Relaxed crystal structures

ScTaMnCo3 (R3m), relaxed in r2SCAN:
{"group": "R3m", "cell": {"a": 4.882, "c": 11.798}, "sites": [["Mn", "3a", 0, 0, 0], ["Co", "9b", 0.5009, 0.4991, 0.5015], ["Sc", "3a", 0, 0, 0.3777], ["Ta", "3a", 0, 0, 0.6301]]}

NbMnCo3Si (R3m), relaxed in r2SCAN:
{"group": "R3m", "cell": {"a": 4.777, "c": 11.251}, "sites": [["Si", "3a", 0, 0, 0], ["Co", "9b", 0.5013, 0.4987, 0.5], ["Mn", "3a", 0, 0, 0.3734], ["Nb", "3a", 0, 0, 0.6236]]}

VMnCo3Si (R3m), relaxed in r2SCAN:
{"group": "R3m", "cell": {"a": 4.702, "c": 11.232}, "sites": [["Si", "3a", 0, 0, 0], ["Co", "9b", 0.5021, 0.4979, 0.5008], ["Mn", "3a", 0, 0, 0.3786], ["V", "3a", 0, 0, 0.6265]]}

Ti2TaMnCo4 (P4/mmm), relaxed in r2SCAN:
{"group": "P4/mmm", "cell": {"a": 4.229, "c": 5.952}, "sites": [["Ta", "1a", 0, 0, 0], ["Mn", "1d", 0.5, 0.5, 0.5], ["Ti", "1b", 0, 0, 0.5], ["Ti", "1c", 0.5, 0.5, 0], ["Co", "4i", 0, 0.5, 0.2498]]}

NbMnCo2 (P4/mmm), relaxed in r2SCAN:
{"group": "P4/mmm", "cell": {"a": 2.994, "c": 5.94}, "sites": [["Nb", "1a", 0, 0, 0], ["Mn", "1b", 0, 0, 0.5], ["Co", "2h", 0.5, 0.5, 0.2589]]}

NbMnCo2 (Imm2), relaxed in r2SCAN:
{"group": "Imm2", "cell": {"a": 3.05, "b": 4.15, "c": 8.393}, "sites": [["Nb", "2a", 0, 0, 0], ["Mn", "2b", 0, 0.5, 0.2351], ["Co", "2a", 0, 0, 0.4888], ["Co", "2b", 0, 0.5, 0.7486]]}
